Relaxed surfaces of RuHf15O32 (P1)

Miller indices refer to the conventional cell with roughly a = 8.9 Å, b = 8.9 Å, c = 8.9 Å, alpha = 110.8°, beta = 107.3°, gamma = 110.3°. A slab's termination, or an adsorbate's site, needn't be the most stable one. Unless it was free, the lattice is the bulk crystal's, which may come from another functional.

A (2-10) slab (45 Hf, 96 O and 3 Ru atoms, net moment 6 μB), relaxed in r2SCAN with the first 66 atoms held:
144
Lattice="8.8537 0 0 0.0889 14.1614 0 0 0 28.6956" pbc="T T F"
O 7.301 0.819 11.776
Hf 0.587 4.459 11.76
O 7.292 7.752 11.764
Hf 0.638 11.45 11.81
O 2.574 1.546 12.183
O 4.737 3.296 12.243
O 2.624 8.617 12.172
O 4.803 10.328 12.253
O 4.411 13.438 12.442
O 7.35 4.758 12.48
O 4.36 6.329 12.465
Hf 6.695 9.652 12.547
O 7.467 11.643 12.455
O 0.724 13.438 12.526
Hf 6.615 2.662 12.575
O 0.793 6.383 12.573
O 8.831 2.649 12.651
O 8.901 9.582 12.667
Hf 6.482 13.377 12.767
Ru 6.407 6.34 13.06
Hf 3.591 4.535 13.528
Hf 3.641 11.624 13.53
O 5.556 1.077 13.737
O 5.616 8.081 13.778
Hf 3.467 0.876 13.89
O 1.399 4.331 13.904
Hf 3.494 7.995 13.891
O 1.385 11.37 13.873
O 5.54 12.216 14.321
O 5.502 5.138 14.354
O 7.741 6.964 14.43
O 7.723 13.954 14.394
O 1.411 1.115 14.547
O 2.903 13.229 14.5
O 7.1 2.868 14.637
O 1.519 8.188 14.616
O 7.128 9.935 14.626
O 3.663 2.853 14.702
O 2.981 6.142 14.741
Hf 0.76 6.194 14.704
O 3.694 9.958 14.7
Hf 0.801 13.273 14.697
Hf 0.367 2.785 14.901
Hf 0.383 9.841 14.891
Hf 6.42 0.981 15.675
Hf 6.466 8.121 15.751
O 8.459 4.652 15.857
O 8.488 11.715 15.856
O 4.158 0.708 16.028
O 4.255 7.936 16.041
Hf 6.395 11.575 16.025
Hf 6.357 4.406 16.074
O 8.343 1.572 16.436
O 8.382 8.663 16.447
O 1.669 3.283 16.517
O 1.691 10.413 16.507
O 4.333 4.598 16.719
O 1.276 6.393 16.706
O 4.305 11.875 16.744
O 1.314 13.446 16.729
Hf 3.561 2.607 16.811
O 6.443 6.393 16.79
Hf 3.569 9.779 16.839
O 6.601 13.499 16.837
O 5.766 2.538 16.931
O 5.785 9.765 16.915
O 1.139 1.396 7.519
O 1.074 8.503 7.492
O 1.126 4.953 7.706
O 7.436 3.339 7.869
O 7.482 10.385 7.895
O 1.222 12.169 7.915
Hf 0.555 6.804 8.343
O 6.683 13.437 8.313
Hf 0.48 3.244 8.389
O 7.382 6.478 8.391
Ru 1.005 13.945 8.36
Hf 0.505 10.191 8.469
Hf 6.606 11.598 9.183
Hf 6.544 4.422 9.27
O 4.271 4.306 9.463
O 4.382 11.487 9.473
O 8.581 0.928 9.573
Hf 6.525 0.66 9.721
O 8.585 8.374 9.674
Hf 6.573 7.812 9.803
O 4.397 0.958 9.925
O 4.371 8.029 9.857
O 8.495 4.501 9.979
O 1.803 6.731 10.006
O 8.49 11.531 10.028
O 1.954 13.844 10.098
O 1.564 2.74 10.162
O 1.697 9.874 10.196
O 6.392 2.74 10.373
O 5.844 6.023 10.368
O 6.276 9.787 10.382
Hf 3.781 6.08 10.516
Hf 3.842 13.164 10.52
Hf 3.587 2.734 10.637
Hf 3.741 9.838 10.614
O 6.075 13.099 10.693
Hf 0.797 8.061 11.435
Hf 0.693 0.991 11.454
O 2.672 4.576 11.588
O 2.756 11.682 11.606
Hf 3.322 6.342 17.152
Ru 3.314 13.459 17.405
Hf 0.525 4.538 17.899
Hf 0.533 11.622 17.876
Hf 0.326 1.006 18.15
O 7.18 4.343 18.096
O 7.24 11.452 18.105
O 2.471 1.006 18.221
Hf 0.398 8.087 18.153
O 2.524 8.227 18.179
O 2.392 5.105 18.62
O 4.568 6.651 18.742
O 2.45 12.244 18.659
O 4.661 13.739 18.743
O 4.123 2.876 18.77
O 7.174 8.204 18.782
O 4.187 10.112 18.775
O 7.184 1.124 18.893
O 0.468 2.831 18.932
Hf 6.569 6.213 18.877
O 8.706 6.241 18.948
O 0.462 9.929 18.936
Hf 6.677 13.298 18.919
O 8.782 13.307 18.977
Hf 6.084 2.835 19.175
Hf 6.153 9.939 19.159
O 5.689 4.751 20.137
Hf 3.605 5.099 20.235
Hf 3.499 8.681 20.249
O 5.787 11.854 20.189
Hf 3.474 1.616 20.338
Hf 3.71 12.122 20.286
O 5.386 8.836 20.634
O 5.354 1.767 20.701
O 3.08 6.837 20.999
O 3.206 13.873 21.029
O 2.981 3.394 21.087
O 3.011 10.444 21.078

A (1-11) slab (30 Hf, 64 O and 2 Ru atoms, net moment 4 μB), relaxed in r2SCAN with the first 32 atoms held:
96
Lattice="10.026 0 0 0.1261 10.1264 0 0 0 25.3647" pbc="T T F"
Hf 6.22 2.564 11.159
Hf 1.272 7.617 11.161
Hf 6.296 7.584 11.192
Hf 1.212 2.595 11.251
Hf 8.839 0.048 11.523
Hf 3.926 5.094 11.512
Hf 8.886 5.126 11.526
Hf 3.897 0.024 11.562
O 2.854 1.785 12.094
O 7.919 1.894 12.062
O 2.994 6.95 12.056
O 7.997 6.95 12.064
O 5.084 3.69 12.384
O 0.311 8.919 12.505
O 0.163 3.863 12.599
O 5.364 8.843 12.596
O 5.257 1.248 12.776
O 0.204 1.331 12.798
O 5.348 6.254 12.82
O 0.324 6.386 12.766
O 2.865 4.373 13.264
O 7.789 4.455 13.349
O 3.007 9.409 13.285
O 8.012 9.495 13.281
Hf 3.938 2.613 13.793
Hf 4.006 7.593 13.811
Hf 9.018 7.683 13.796
Hf 8.883 2.586 13.855
Hf 1.234 0.088 14.129
Hf 6.193 0.016 14.185
Hf 1.246 5.117 14.176
Ru 6.386 5.287 14.383
O 4.984 1.19 7.656
O 5.083 6.336 7.673
O 10.069 6.304 7.67
O 0.093 1.146 7.782
O 7.679 3.923 7.87
O 2.574 3.975 7.853
O 7.644 9.022 7.857
O 2.547 9.157 8.064
Hf 3.811 2.505 8.567
Hf 8.916 2.47 8.624
Hf 8.924 7.627 8.59
Hf 3.938 7.555 8.674
Hf 6.228 0.071 8.801
Hf 1.258 5.123 8.797
Hf 6.353 5.106 8.758
Ru 1.248 0.093 9.042
O 7.35 1.615 9.45
O 2.343 6.716 9.432
O 7.387 6.71 9.442
O 2.259 1.72 9.462
O 4.999 3.778 9.596
O 9.961 3.776 9.766
O 10.04 8.833 9.755
O 5.018 8.858 9.771
O 4.892 1.278 10.247
O 4.947 6.35 10.228
O 9.975 1.252 10.277
O 9.977 6.319 10.257
O 2.298 4.277 10.62
O 7.283 4.307 10.615
O 7.369 9.318 10.624
O 2.361 9.367 10.647
O 2.283 1.798 14.741
O 7.335 7.066 14.707
O 7.436 1.614 14.867
O 5.136 3.813 14.851
O 2.568 6.627 14.857
O 10.042 8.951 14.998
O 9.866 3.938 15.082
O 4.925 8.946 15.097
O 4.896 1.369 15.607
O 9.954 1.412 15.581
O 5.074 6.403 15.616
O 10 6.461 15.581
O 2.269 4.261 15.922
O 7.274 4.32 15.997
O 2.287 9.32 15.965
O 7.3 9.392 15.988
Hf 1.369 2.577 16.568
Hf 5.857 2.993 16.62
Hf 6.441 7.684 16.595
Hf 8.419 0.611 16.688
Hf 8.977 5.05 16.712
Hf 3.442 5.65 16.668
Hf 0.859 8.098 16.696
Hf 3.97 10.084 16.701
O 2.711 1.457 17.494
O 4.647 4.272 17.529
O 7.86 6.598 17.465
O 7.184 1.836 17.605
O 2.16 6.834 17.596
O 9.748 9.417 17.633
O 10.061 3.682 17.655
O 5.049 8.723 17.669

A (100) slab (30 Hf, 64 O and 2 Ru atoms, net moment 2 μB), relaxed in r2SCAN with the first 36 atoms held:
96
Lattice="8.8113 0 0 -3.1497 8.2745 0 0 0 28.8742" pbc="T T F"
O 1.842 2.211 12.124
O 4.627 6.272 12.242
O 4.427 2.996 13.042
Hf 6.65 3.02 13.023
Hf 0.713 7.141 13.02
O -1.54 7.011 13.109
O 7.775 1.102 13.239
O -0.274 3.816 13.157
O 1.907 5.175 13.18
O 2.556 7.941 13.163
Hf 1.049 0.792 13.291
Ru 3.979 5.016 13.557
O 3.075 0.624 13.977
O 5.888 4.775 14.041
Hf 0.98 4.183 14.833
Hf 6.9 0.086 14.888
O 0.97 2.155 14.932
O 6.17 2.184 14.893
O 0.309 6.287 14.9
Hf 4.094 1.942 15.125
O 3.216 3.879 15.073
Hf -1.81 6.113 15.134
O 3.668 6.325 15.052
O -2.859 7.963 15.076
O 4.993 0.172 15.845
O -0.931 4.281 15.785
Hf 0.965 0.91 16.695
O 7.526 0.876 16.704
O 2.845 1.682 16.833
O 1.606 4.884 16.758
Hf 3.836 5.025 16.782
O 5.728 5.721 16.776
O 4.911 3.069 16.933
Hf 1.059 6.932 16.937
O -1.013 7.216 16.858
Hf 6.995 2.89 16.951
O -1.45 5.663 6.513
O 5.776 1.947 6.799
O 3.91 6.605 7.402
Hf -0.288 4.452 7.527
O 0.123 0.059 7.582
Hf 6.783 0.385 7.56
O 3.096 3.839 7.586
Hf 4.05 2.127 7.818
O -0.459 2.495 7.919
Hf 6.004 6.346 7.878
O 4.77 0.054 8.129
O 0.988 5.568 8.573
O 7.042 4.626 8.757
Hf 3.107 5.345 8.981
O 2.604 1.29 9.064
Hf 0.635 1.038 9.331
O -1.551 7.175 9.385
O 7.188 0.771 9.459
O 4.835 2.765 9.463
O 4.989 5.881 9.619
Hf 0.546 7.439 9.613
Hf 6.866 2.887 9.786
O 2.478 6.926 10.318
O 0.016 2.794 10.371
O 2.774 4.038 10.539
O 0.212 0.077 11.177
O 3.659 0.265 11.316
Hf 3.763 2.303 11.305
O 6.576 4.231 11.308
O 0.025 5.977 11.258
Hf -2.336 6.234 11.268
O 6.04 1.775 11.442
Hf 3.756 8.067 11.508
Hf 0.996 4.132 11.596
O 3.067 6.808 17.537
O 0.228 2.654 17.627
O -2.786 8.262 18.439
Hf 4.09 2.025 18.608
O 3.211 4.116 18.607
O 6.902 4.246 18.607
Hf -1.906 6.339 18.571
O 1.106 8.247 18.619
O 0.301 5.778 18.749
Hf 4.009 8.074 18.727
O 6.341 1.752 18.857
Hf 1.094 3.829 19.073
O 4.95 6.158 19.182
O 2.222 1.916 19.618
O 4.597 2.965 20.333
Hf 1.151 6.998 20.313
O -1.069 7.213 20.266
Hf 6.703 3.316 20.354
Hf 4.023 4.955 20.42
O 3.109 7.503 20.41
O -0.149 3.203 20.479
O 1.979 5.106 20.718
Ru 1.934 0.676 21.05
O 5.896 4.841 21.272
O 3.69 0.209 21.552
O 0.805 0.811 22.251

A (1-10) slab (30 Hf, 64 O and 2 Ru atoms, net moment 4 μB), relaxed in r2SCAN with the first 40 atoms held:
96
Lattice="8.8537 0 0 -3.0457 8.2963 0 0 0 28.2253" pbc="T T F"
O 5.556 3.944 11.291
O -0.395 8.1 11.273
Hf 6.393 1.849 11.416
Hf 0.367 6.007 11.412
Hf 3.467 3.85 11.526
Hf -2.496 8 11.585
O 7.378 0.201 12.039
O 1.411 4.393 11.967
O 7.634 3.179 12.515
O 1.669 7.265 12.542
Hf 3.552 0.737 12.971
O 2.814 2.612 12.978
Hf 6.42 4.858 13.003
Hf 0.712 2.751 13.125
Hf 3.561 6.836 13.142
O 5.451 1.651 13.345
O 5.766 6.839 13.281
O 1.296 0.696 13.396
O 4.158 4.805 13.447
O -0.511 5.756 13.352
O 1.225 3.944 14.779
O 6.512 4.045 14.844
O 3.993 8.148 14.779
O 0.56 8.205 14.831
O -0.455 2.011 14.92
O 2.481 6.122 15.005
Hf 6.307 1.977 15.136
Hf 0.359 6.106 15.146
Hf -2.752 8.204 15.055
Ru 3.272 4.259 15.284
O 4.216 2.604 15.599
O -1.615 6.644 15.668
O 1.602 1.228 16.148
O 4.606 5.498 16.138
Hf 0.456 2.951 16.614
Hf 3.332 7.17 16.677
Hf 3.48 0.855 16.758
O 5.696 0.882 16.831
O -0.154 4.953 16.828
Hf 6.479 4.979 16.77
O 4.715 7.382 7.419
O 0.733 7.766 7.546
O 1.276 3.788 7.551
O 6.681 3.83 7.572
O -0.368 1.553 7.756
O 2.683 5.831 7.752
Hf 6.538 1.965 7.941
O 4.423 2.15 7.964
Hf 3.266 3.858 7.986
Hf 0.637 5.863 8.045
Ru -2.558 8.023 8.025
O -1.442 6.358 8.311
O 1.865 1.016 8.803
O 4.661 4.978 8.975
Hf 3.785 0.524 9.254
Hf 0.581 2.652 9.267
Hf 3.611 6.824 9.279
O 6.028 0.529 9.402
Hf 6.622 4.795 9.425
O 7.231 2.74 9.724
O 2.556 3.414 9.749
O -0.012 4.684 9.676
O 1.395 6.814 9.771
O 5.524 7.62 9.758
O 4.353 1.716 11.039
O 0.58 1.772 11.142
O -1.753 5.947 11.185
O 3.632 5.969 11.199
O 5.257 7.98 17.047
O 7.136 2.978 17.105
O 2.389 3.877 17.058
O 1.153 7.159 17.113
O 3.948 2.069 18.436
O -1.944 6.196 18.436
O 0.449 2.078 18.462
O 3.313 6.223 18.479
O 2.455 0.057 18.575
O 5.363 4.206 18.562
Hf 6.086 2.138 18.846
Hf 3.274 4.12 18.947
Hf 0.175 6.282 18.866
Hf -2.683 8.268 18.887
O 7.148 0.468 19.282
O 1.22 4.61 19.305
O 7.338 3.311 20.109
O 1.393 7.468 20.132
Hf 3.321 1.081 20.188
Hf 0.519 2.912 20.222
Hf 6.252 5.228 20.179
Hf 3.434 7.074 20.228
O 5.525 7.126 20.434
O 2.611 2.975 20.491
O 5.13 1.734 20.607
O -0.802 5.867 20.626
O 1.12 1.038 20.67
O 4.047 5.193 20.678
